Relaxed structures: I4/mcm Ni2B(110) on P4/nmm Ba2OTe(001)

5 cells of Ni2B(110) on 3 of Ba2OTe(001), with [1-10] along [110]; the film is strained by +2.4% and +2.0% in the plane and −1.3% along its normal. The learned potential PET-MAD placed the film on the substrate, for up to three pairs of terminations. DFT then relaxed up to 6 Å on each side of the interface, with the rest of the substrate held and the rest of the film rigid, and the same atoms of each slab alone.

The interface (40 B, 24 Ba, 80 Ni, 12 O and 12 Te atoms), relaxed in r2SCAN+rVV10:
168
Lattice="5.0417 5.0417 0 -10.0835 5.0417 0 0 0 44.8" pbc="T T F"
Ba -5.038 2.524 6.806
Ba 0.003 2.524 6.806
Ba -5.038 7.565 6.806
Te -7.561 5.045 7.127
Te -2.519 5.045 7.127
Te 2.523 5.045 7.127
O -5.037 2.526 9.186
O 0.005 2.526 9.186
O -5.037 7.567 9.186
Ba -2.528 2.521 10.087
Ba 2.514 2.521 10.087
Ba -5.048 5.042 10.092
Ba -0.006 5.042 10.092
Ba 5.036 5.042 10.092
Ba -2.528 7.563 10.087
O -7.563 5.042 10.968
O -2.521 5.042 10.968
O 2.521 5.042 10.968
Te -5.042 2.521 13.053
Te 0 2.521 13.053
Te -5.042 7.563 13.053
Ba -7.563 5.042 13.407
Ba -2.521 5.042 13.407
Ba 2.521 5.042 13.407
Ba -5.042 2.521 16.721
Ba 0 2.521 16.721
Ba -5.042 7.563 16.721
Te -7.563 5.042 17.075
Te -2.521 5.042 17.075
Te 2.521 5.042 17.075
O -5.042 2.521 19.16
O 0 2.521 19.16
O -5.042 7.563 19.16
Ba -2.503 2.502 19.988
Ba -0.014 5.012 20.018
Ba -5.069 5.063 19.988
Ba -2.555 7.557 20.019
Ba 2.515 2.523 20.061
Ba 5.035 5.04 20.061
O -7.535 4.99 20.828
O 2.457 5.081 20.827
O -2.552 5.023 20.87
Te -0.007 2.504 23.123
Te -5.076 7.577 23.128
Ba -2.602 4.974 23.326
Ba 2.614 4.931 23.359
Ba -7.692 5.156 23.358
Te -0.086 7.496 24.14
Ni -0.367 1.225 25.607
Ni 1.315 2.901 25.617
Ni -6.372 7.229 25.609
Ni -4.699 8.915 25.616
Ni -2.713 1.923 25.743
Ni -5.676 4.886 25.746
Ni 0.632 5.251 25.745
Ni -2.35 8.231 25.749
Ni -1.646 5.955 25.845
Ni -3.383 4.215 25.882
Ni 3.017 4.567 26.606
Ni -8.075 5.574 26.606
Ni -1.015 3.56 26.691
Ni -4.04 6.584 26.693
Ni -5.036 2.565 26.777
B -0.01 0.033 27.217
B 2.516 2.548 27.215
B -1.48 1.516 27.28
B 1.03 4.023 27.283
B -6.085 6.12 27.283
B -3.578 8.63 27.284
B -2.952 2.993 27.406
B -4.606 4.646 27.406
B -0.453 5.513 27.4
B -2.086 7.145 27.404
Ni 0.516 2.026 27.857
Ni -6.603 4.106 27.912
Ni -2.506 5.092 27.917
Ni 1.549 6.04 27.911
Ni -5.574 8.117 27.857
Ni -1.836 2.695 29.047
Ni -4.185 3.414 29.021
Ni 2.181 3.71 29
Ni -0.147 4.391 29.044
Ni -8.932 4.74 29.001
Ni 3.878 5.406 29.001
Ni -4.904 5.764 29.047
Ni -7.236 6.436 29.001
Ni -0.853 6.746 29.027
Ni -3.209 7.454 29.045
Ni 0.501 2.048 30.196
Ni -6.558 4.069 30.219
Ni -2.527 5.074 30.227
Ni 1.508 6.085 30.219
Ni -5.554 8.102 30.196
B -0.004 0.033 30.74
B -1.516 1.546 30.737
B 2.517 2.554 30.737
B -3.029 3.058 30.74
B 1.005 4.066 30.74
B -4.542 4.571 30.737
B -0.508 5.579 30.737
B -6.054 6.083 30.74
B -2.02 7.091 30.74
B -3.533 8.604 30.737
Ni -5.047 2.555 31.282
Ni -1.013 3.564 31.282
Ni 3.02 4.572 31.282
Ni -8.072 5.58 31.282
Ni -4.038 6.589 31.282
Ni -0.356 1.197 32.456
Ni -2.676 1.894 32.456
Ni 1.357 2.902 32.456
Ni -3.381 4.222 32.456
Ni -5.701 4.919 32.456
Ni 0.652 5.231 32.456
Ni -1.668 5.927 32.456
Ni -6.406 7.247 32.456
Ni -2.373 8.256 32.456
Ni -4.693 8.952 32.456
Ni -5.047 2.556 33.63
Ni -1.013 3.564 33.63
Ni 3.02 4.573 33.63
Ni -8.072 5.581 33.63
Ni -4.038 6.589 33.63
B -0.006 0.034 34.164
B -1.517 1.546 34.166
B 2.516 2.555 34.166
B -3.031 3.059 34.164
B 1.003 4.067 34.164
B -4.542 4.571 34.166
B -0.509 5.58 34.166
B -6.056 6.084 34.164
B -2.022 7.092 34.164
B -3.534 8.605 34.166
Ni 0.501 2.053 34.728
Ni -6.558 4.07 34.728
Ni -2.524 5.078 34.728
Ni 1.509 6.087 34.728
Ni -5.549 8.103 34.728
Ni -1.87 2.71 35.862
Ni -4.19 3.414 35.862
Ni 2.163 3.718 35.862
Ni -0.156 4.422 35.862
Ni -8.929 4.726 35.862
Ni 3.877 5.43 35.862
Ni -4.895 5.735 35.862
Ni -7.215 6.439 35.862
Ni -0.862 6.743 35.862
Ni -3.182 7.447 35.862
Ni 0.499 2.056 37.133
Ni -6.56 4.073 37.133
Ni -2.526 5.081 37.133
Ni 1.507 6.09 37.133
Ni -5.551 8.106 37.133
B -0.006 0.041 37.573
B -1.516 1.548 37.571
B 2.517 2.557 37.571
B -3.031 3.066 37.573
B 1.003 4.074 37.573
B -4.541 4.574 37.571
B -0.508 5.582 37.571
B -6.056 6.091 37.573
B -2.022 7.099 37.573
B -3.533 8.607 37.571
Ni -5.05 2.558 38.024
Ni -1.016 3.567 38.024
Ni 3.017 4.575 38.024
Ni -8.075 5.583 38.024
Ni -4.042 6.592 38.024

The strained slab of I4/mcm Ni2B(110) alone (40 B and 80 Ni atoms), relaxed in r2SCAN+rVV10:
120
Lattice="5.0417 5.0417 0 -10.0835 5.0417 0 0 0 25.6" pbc="T T F"
Ni -0.364 1.188 6.665
Ni -2.678 1.901 6.664
Ni 1.356 2.909 6.664
Ni -3.389 4.213 6.665
Ni -5.703 4.926 6.664
Ni 0.644 5.221 6.665
Ni -1.669 5.934 6.664
Ni -6.414 7.238 6.665
Ni -2.381 8.246 6.665
Ni -4.694 8.959 6.664
Ni -5.05 2.553 7.579
Ni -1.016 3.561 7.579
Ni 3.017 4.569 7.579
Ni -8.075 5.578 7.579
Ni -4.042 6.586 7.579
B -0.008 0.031 8.24
B -1.521 1.544 8.239
B 2.512 2.553 8.239
B -3.033 3.057 8.24
B 1.001 4.065 8.24
B -4.546 4.569 8.239
B -0.513 5.578 8.239
B -6.058 6.082 8.24
B -2.024 7.09 8.24
B -3.538 8.603 8.239
Ni 0.496 2.049 8.811
Ni -6.562 4.065 8.811
Ni -2.529 5.074 8.811
Ni 1.505 6.082 8.811
Ni -5.554 8.098 8.811
Ni -1.863 2.713 9.936
Ni -4.202 3.399 9.936
Ni 2.17 3.722 9.936
Ni -0.169 4.408 9.936
Ni -8.922 4.73 9.936
Ni 3.864 5.416 9.936
Ni -4.888 5.739 9.936
Ni -7.227 6.425 9.936
Ni -0.855 6.747 9.936
Ni -3.194 7.433 9.936
Ni 0.496 2.049 11.131
Ni -6.563 4.065 11.131
Ni -2.529 5.074 11.131
Ni 1.504 6.082 11.131
Ni -5.554 8.099 11.131
B -0.007 0.031 11.654
B -1.52 1.543 11.652
B 2.513 2.551 11.652
B -3.033 3.056 11.654
B 1.001 4.064 11.654
B -4.545 4.568 11.652
B -0.512 5.577 11.652
B -6.058 6.081 11.654
B -2.024 7.089 11.654
B -3.537 8.602 11.652
Ni -5.05 2.553 12.196
Ni -1.017 3.561 12.196
Ni 3.016 4.57 12.196
Ni -8.075 5.578 12.196
Ni -4.042 6.586 12.196
Ni -0.36 1.195 13.37
Ni -2.68 1.892 13.371
Ni 1.353 2.9 13.371
Ni -3.385 4.22 13.37
Ni -5.705 4.917 13.371
Ni 0.649 5.228 13.37
Ni -1.671 5.925 13.371
Ni -6.41 7.245 13.37
Ni -2.376 8.253 13.37
Ni -4.697 8.95 13.371
Ni -5.05 2.554 14.544
Ni -1.017 3.562 14.544
Ni 3.017 4.57 14.544
Ni -8.075 5.579 14.544
Ni -4.042 6.587 14.544
B -0.009 0.032 15.079
B -1.521 1.544 15.08
B 2.513 2.552 15.08
B -3.034 3.057 15.079
B 0.999 4.065 15.079
B -4.546 4.569 15.08
B -0.512 5.577 15.08
B -6.059 6.082 15.079
B -2.026 7.09 15.079
B -3.537 8.602 15.08
Ni 0.497 2.051 15.643
Ni -6.561 4.067 15.643
Ni -2.528 5.076 15.643
Ni 1.505 6.084 15.643
Ni -5.553 8.101 15.643
Ni -1.874 2.707 16.776
Ni -4.194 3.411 16.777
Ni 2.159 3.716 16.776
Ni -0.16 4.42 16.777
Ni -8.932 4.724 16.776
Ni 3.873 5.428 16.777
Ni -4.899 5.732 16.776
Ni -7.219 6.436 16.777
Ni -0.866 6.741 16.776
Ni -3.185 7.445 16.777
Ni 0.495 2.054 18.047
Ni -6.563 4.07 18.047
Ni -2.53 5.079 18.047
Ni 1.503 6.087 18.047
Ni -5.555 8.104 18.047
B -0.009 0.039 18.487
B -1.52 1.546 18.485
B 2.514 2.554 18.485
B -3.034 3.064 18.487
B 0.999 4.072 18.487
B -4.545 4.571 18.485
B -0.511 5.579 18.485
B -6.059 6.089 18.487
B -2.026 7.097 18.487
B -3.536 8.604 18.485
Ni -5.054 2.556 18.938
Ni -1.02 3.564 18.938
Ni 3.013 4.572 18.938
Ni -8.079 5.581 18.938
Ni -4.045 6.589 18.938

The interface (40 B, 24 Ba, 80 Ni, 12 O and 12 Te atoms), relaxed in r2SCAN+rVV10:
168
Lattice="5.0417 5.0417 0 -10.0835 5.0417 0 0 0 44.8" pbc="T T F"
Ba -5.038 2.524 6.768
Ba 0.003 2.524 6.768
Ba -5.038 7.565 6.768
Te -7.561 5.045 7.09
Te -2.519 5.045 7.09
Te 2.523 5.045 7.09
O -5.037 2.526 9.148
O 0.005 2.526 9.148
O -5.037 7.567 9.148
Ba -2.528 2.521 10.05
Ba 2.514 2.521 10.05
Ba -2.528 7.563 10.05
Ba -5.048 5.042 10.054
Ba -0.006 5.042 10.054
Ba 5.036 5.042 10.054
O -7.563 5.042 10.931
O -2.521 5.042 10.931
O 2.521 5.042 10.931
Te -5.042 2.521 13.015
Te 0 2.521 13.015
Te -5.042 7.563 13.015
Ba -7.563 5.042 13.37
Ba -2.521 5.042 13.37
Ba 2.521 5.042 13.37
Ba -5.042 2.521 16.684
Ba 0 2.521 16.684
Ba -5.042 7.563 16.684
Te -7.563 5.042 17.038
Te -2.521 5.042 17.038
Te 2.521 5.042 17.038
O -5.042 2.521 19.123
O 0 2.521 19.123
O -5.042 7.563 19.123
Ba -2.514 2.517 19.998
Ba -10.072 5.041 19.995
Ba -5.032 5.04 19.998
Ba 0.017 5.042 20.003
Ba -7.554 7.565 20
Ba -2.516 7.559 19.998
O 2.541 5.04 20.782
O -7.517 5.008 20.875
O -2.533 5.066 20.878
Te 0.026 2.522 22.887
Te 0.131 7.446 23.086
Te -5.126 7.658 23.075
Ba -2.475 5.005 23.314
Ba 2.562 5.046 23.28
Ba -7.58 5.07 23.314
Ni 0.061 2.52 25.472
Ni 1.005 6.652 25.576
Ni -5.899 8.498 25.575
Ni -6.938 4.565 25.928
Ni -2.923 5.597 25.931
B -0.213 0.421 26.154
B -2.034 2.241 26.152
B 2.081 3.209 26.159
B 0.74 4.548 26.164
B -3.352 3.575 26.265
B -4.941 5.153 26.297
B -0.968 6.231 26.257
B -6.284 6.511 26.255
B -2.33 7.586 26.298
B -3.922 9.194 26.264
Ni 2.723 5.182 26.541
Ni -1.281 4.106 26.647
Ni -8.424 6.221 26.633
Ni -5.377 3.109 26.774
Ni -4.38 7.165 26.764
Ni -0.743 1.705 27.739
Ni 0.287 5.734 27.825
Ni -6.803 7.774 27.817
Ni -3.079 2.384 27.91
Ni 0.941 3.395 27.856
Ni -5.111 9.453 27.907
Ni -3.77 4.714 27.979
Ni -6.087 5.447 28.02
Ni -2.041 6.445 28.021
Ni -2.778 8.761 27.975
Ni -1.399 4.067 29.038
Ni 2.631 5.08 28.987
Ni -8.469 6.091 29.032
Ni -5.436 3.061 29.117
Ni -4.431 7.096 29.112
B -0.42 0.579 29.578
B -1.87 2.029 29.579
B 2.127 3.067 29.583
B -3.401 3.543 29.634
B 0.621 4.575 29.585
B -0.834 6.051 29.624
B -6.484 6.658 29.619
B -3.949 9.13 29.632
B -4.913 5.071 29.663
B -2.422 7.622 29.662
Ni 0.106 2.555 30.137
Ni -6.964 4.595 30.189
Ni -2.899 5.571 30.19
Ni 1.141 6.569 30.158
Ni -5.965 8.631 30.156
Ni -1.558 0.888 31.33
Ni -2.262 3.216 31.33
Ni -4.583 3.913 31.33
Ni 1.771 4.225 31.33
Ni -0.549 4.921 31.33
Ni -9.321 5.233 31.33
Ni -5.287 6.241 31.33
Ni -7.608 6.938 31.33
Ni -1.254 7.25 31.33
Ni -3.574 7.946 31.33
Ni 0.106 2.558 32.504
Ni -6.953 4.575 32.504
Ni -2.92 5.583 32.504
Ni 1.114 6.591 32.504
Ni -5.945 8.608 32.504
B -0.398 0.539 33.05
B -1.91 2.052 33.047
B 2.123 3.06 33.047
B -3.423 3.564 33.05
B 0.611 4.573 33.05
B -4.935 5.077 33.047
B -0.902 6.085 33.047
B -6.448 6.589 33.05
B -2.414 7.598 33.05
B -3.927 9.11 33.047
Ni -5.441 3.062 33.592
Ni -1.407 4.07 33.592
Ni 2.626 5.079 33.592
Ni -8.466 6.087 33.592
Ni -4.432 7.095 33.592
Ni -0.744 1.706 34.766
Ni -3.076 2.397 34.765
Ni 0.958 3.406 34.765
Ni -3.769 4.731 34.766
Ni -6.101 5.423 34.765
Ni 0.264 5.739 34.766
Ni -2.067 6.431 34.765
Ni -6.795 7.756 34.766
Ni -2.761 8.764 34.766
Ni -5.093 9.456 34.765
Ni -5.441 3.06 35.894
Ni -1.407 4.069 35.894
Ni 2.626 5.077 35.894
Ni -8.466 6.085 35.894
Ni -4.432 7.094 35.894
B -0.399 0.539 36.478
B -1.914 2.053 36.478
B 2.12 3.062 36.478
B -3.424 3.564 36.478
B 0.609 4.572 36.478
B -4.939 5.079 36.478
B -0.905 6.087 36.478
B -6.449 6.589 36.478
B -2.416 7.597 36.478
B -3.93 9.112 36.478
Ni 0.107 2.558 37.12
Ni -6.951 4.575 37.12
Ni -2.918 5.584 37.12
Ni 1.115 6.592 37.12
Ni -5.943 8.609 37.12
Ni -1.565 0.89 38.047
Ni -2.257 3.222 38.047
Ni -4.59 3.915 38.047
Ni 1.776 4.23 38.047
Ni -0.556 4.923 38.047
Ni -9.316 5.239 38.047
Ni -5.282 6.247 38.047
Ni -7.615 6.94 38.047
Ni -1.249 7.255 38.047
Ni -3.582 7.948 38.047

The strained slab of I4/mcm Ni2B(110) alone (40 B and 80 Ni atoms), relaxed in r2SCAN+rVV10:
120
Lattice="5.0417 5.0417 0 -10.0835 5.0417 0 0 0 25.6" pbc="T T F"
Ni -6.897 4.578 6.638
Ni -2.891 5.637 6.638
Ni 0.999 6.537 6.646
Ni -0.203 2.24 6.655
Ni -6.015 8.459 6.653
B -0.024 0.306 7.037
B -2.142 2.419 7.027
B -3.442 3.695 7.116
B -4.85 5.077 7.123
B -1.029 6.332 7.108
B -6.164 6.434 7.093
B -2.393 7.664 7.126
B -3.79 9.096 7.12
B 2.14 3.349 7.166
B 0.884 4.604 7.171
Ni 2.924 5.366 7.341
Ni -8.262 6.296 7.45
Ni -1.211 4.242 7.473
Ni -5.392 3.125 7.636
Ni -4.348 7.142 7.631
Ni -3.097 2.425 8.806
Ni 0.925 3.373 8.769
Ni 0.26 5.746 8.807
Ni -6.786 7.74 8.813
Ni -5.061 9.418 8.802
Ni -0.766 1.667 8.867
Ni -3.726 4.766 8.861
Ni -6.05 5.426 8.853
Ni -2.054 6.472 8.858
Ni -2.715 8.794 8.859
Ni -1.394 4.068 9.911
Ni 2.616 5.056 9.859
Ni -8.457 6.084 9.902
Ni -5.415 3.069 9.99
Ni -4.414 7.106 9.986
B -0.383 0.527 10.5
B -1.909 2.054 10.501
B 2.136 3.059 10.493
B -3.393 3.57 10.523
B 0.621 4.579 10.493
B -4.902 5.084 10.541
B -0.872 6.074 10.521
B -6.449 6.608 10.518
B -2.399 7.622 10.541
B -3.912 9.13 10.522
Ni 0.126 2.563 11.047
Ni -6.938 4.601 11.073
Ni -2.882 5.586 11.074
Ni 1.152 6.576 11.057
Ni -5.947 8.632 11.056
Ni -1.544 0.891 12.224
Ni -2.249 3.219 12.223
Ni -4.57 3.916 12.224
Ni 1.784 4.228 12.223
Ni -0.536 4.924 12.224
Ni -9.308 5.236 12.223
Ni -5.274 6.244 12.223
Ni -7.595 6.941 12.224
Ni -1.241 7.253 12.223
Ni -3.561 7.949 12.224
Ni 0.118 2.561 13.397
Ni -6.94 4.578 13.397
Ni -2.906 5.586 13.397
Ni 1.127 6.595 13.397
Ni -5.932 8.611 13.397
B -0.385 0.542 13.943
B -1.897 2.055 13.941
B 2.136 3.063 13.941
B -3.41 3.568 13.943
B 0.624 4.576 13.943
B -4.922 5.08 13.941
B -0.889 6.088 13.941
B -6.435 6.593 13.943
B -2.401 7.601 13.943
B -3.914 9.113 13.941
Ni -5.428 3.065 14.486
Ni -1.394 4.073 14.486
Ni 2.639 5.082 14.486
Ni -8.453 6.09 14.486
Ni -4.419 7.098 14.486
Ni -0.731 1.709 15.66
Ni -3.063 2.401 15.658
Ni 0.971 3.409 15.658
Ni -3.757 4.734 15.66
Ni -6.088 5.426 15.658
Ni 0.277 5.742 15.66
Ni -2.054 6.434 15.658
Ni -6.782 7.759 15.66
Ni -2.748 8.767 15.66
Ni -5.079 9.459 15.658
Ni -5.428 3.063 16.788
Ni -1.394 4.072 16.788
Ni 2.639 5.08 16.788
Ni -8.453 6.089 16.788
Ni -4.419 7.097 16.788
B -0.386 0.542 17.372
B -1.901 2.057 17.372
B 2.133 3.065 17.372
B -3.411 3.567 17.372
B 0.622 4.575 17.372
B -4.926 5.082 17.372
B -0.892 6.09 17.372
B -6.436 6.592 17.372
B -2.403 7.6 17.372
B -3.917 9.115 17.372
Ni 0.12 2.562 18.014
Ni -6.938 4.578 18.014
Ni -2.905 5.587 18.014
Ni 1.128 6.595 18.014
Ni -5.93 8.612 18.014
Ni -1.552 0.893 18.941
Ni -2.244 3.225 18.941
Ni -4.577 3.918 18.941
Ni 1.789 4.233 18.941
Ni -0.543 4.926 18.941
Ni -9.303 5.242 18.941
Ni -5.269 6.25 18.941
Ni -7.602 6.943 18.941
Ni -1.236 7.258 18.941
Ni -3.568 7.951 18.941
